Relaxed surfaces of TaS2 (R3m)

Miller indices refer to the conventional cell with roughly a = 3.4 Å, c = 37.4 Å. A slab's termination, or an adsorbate's site, needn't be the most stable one. Unless it was free, the lattice is the bulk crystal's, which may come from another functional.

A (0001) slab with C added as an adsorbate (CS12Ta6), relaxed in RPBE with the first 9 atoms held:
19
Lattice="0 5.7921 0 -5.0161 2.8961 0 0 0 24.0227" pbc="T T F"
S 0 0 6.169
S -1.672 2.896 6.169
S -3.344 5.792 6.169
Ta -1.672 0.965 7.732
Ta -3.344 3.861 7.732
Ta 0 3.861 7.732
S -3.344 1.931 9.291
S 0 1.931 9.291
S -1.672 4.827 9.291
S -1.723 2.926 13.967
S 0 5.733 13.967
S -3.293 5.822 13.967
Ta 0 1.931 15.399
Ta -3.344 1.931 15.6
Ta -1.672 4.827 15.6
S 0 0.084 17.243
S -1.6 2.854 17.243
S -3.417 5.75 17.243
C 0 1.931 17.557
